Relaxed structures from a DFT study of a free-standing (010) film of 6 cation layers cut from polar orthorhombic (Pca21) HfO2; polar axis c, with 2 × (O replaced by NH) on each face per 26 Å² cell

They can include metastable forms, forms that only their symmetry keeps from distorting, and reference structures, such as a clean host or a free molecule. Many lattices were held, and may come from another functional. Learned potentials proposed many of the starting structures, and made any amorphous part.

A film (4 H, 12 Hf, 4 N and 20 O atoms), relaxed in r2SCAN+rVV10:
40
Lattice="5.0381 0 0 0 5.2247 0 0 0 30.8" pbc="T T F"
H 4.544 4.211 6.977
H 0.642 3.144 7.373
N 5.006 3.797 7.788
O 2.343 1.297 8.073
Hf 1.233 0.021 9.148
Hf 3.577 2.467 9.242
N 2.462 3.951 10.016
O 4.866 1.087 10.137
O 4.934 3.646 10.373
O 2.403 1.293 10.673
Hf 3.719 5.013 11.506
Hf 1.265 2.791 11.584
O 0.528 4.591 12.521
O 3.001 3.356 12.562
O 0.452 1.907 13.196
O 3.029 0.705 13.252
Hf 1.22 0.173 14.225
Hf 3.72 2.429 14.24
O 4.99 3.838 15.181
O 2.471 4.002 15.214
O 4.99 1.236 15.582
O 2.471 1.4 15.616
Hf 1.201 2.809 16.556
Hf 3.739 5.065 16.572
O 0.509 4.533 17.545
O 2.971 3.331 17.6
O 0.482 1.882 18.233
O 3.047 0.647 18.277
Hf 3.784 2.448 19.211
Hf 1.2 0.227 19.291
O 4.921 3.946 20.125
O 2.412 1.598 20.421
O 2.345 4.156 20.661
N 4.979 1.288 20.78
Hf 1.057 2.772 21.555
Hf 3.753 5.216 21.65
O 4.861 3.942 22.725
N 2.488 1.444 23.008
H 3.164 2.1 23.416
H 2.031 1.035 23.823

A film (4 H, 12 Hf, 4 N and 20 O atoms), relaxed in r2SCAN+rVV10:
40
Lattice="5.0381 0 0 0 5.2247 0 0 0 30.8" pbc="T T F"
H 2.605 0.711 7.007
H 1.442 1.749 7.436
N 2.112 1.073 7.825
O 4.851 3.372 7.881
Hf 0.883 4.677 8.93
Hf 3.584 2.361 9.192
O 4.804 0.809 9.858
N 2.417 3.891 9.929
O 4.867 3.434 10.433
O 2.481 1.325 10.694
Hf 3.697 5.009 11.449
Hf 1.363 2.763 11.602
O 0.543 4.636 12.441
O 3.016 3.411 12.582
O 3.039 0.73 13.212
O 0.464 1.922 13.183
Hf 1.234 0.168 14.174
Hf 3.739 2.427 14.232
O 5.01 3.844 15.147
O 2.487 4.007 15.192
O 5.007 1.234 15.554
O 2.484 1.397 15.589
Hf 1.218 2.811 16.528
Hf 3.754 5.067 16.546
O 0.523 4.53 17.52
O 2.989 3.328 17.571
O 0.497 1.88 18.205
O 3.061 0.644 18.251
Hf 3.8 2.447 19.184
Hf 1.213 0.227 19.264
O 4.934 3.945 20.099
O 2.425 1.6 20.393
O 2.356 4.16 20.639
N 4.993 1.288 20.754
Hf 1.071 2.772 21.529
Hf 3.767 5.217 21.625
O 4.875 3.942 22.7
N 2.5 1.443 22.981
H 3.174 2.098 23.394
H 2.039 1.031 23.793
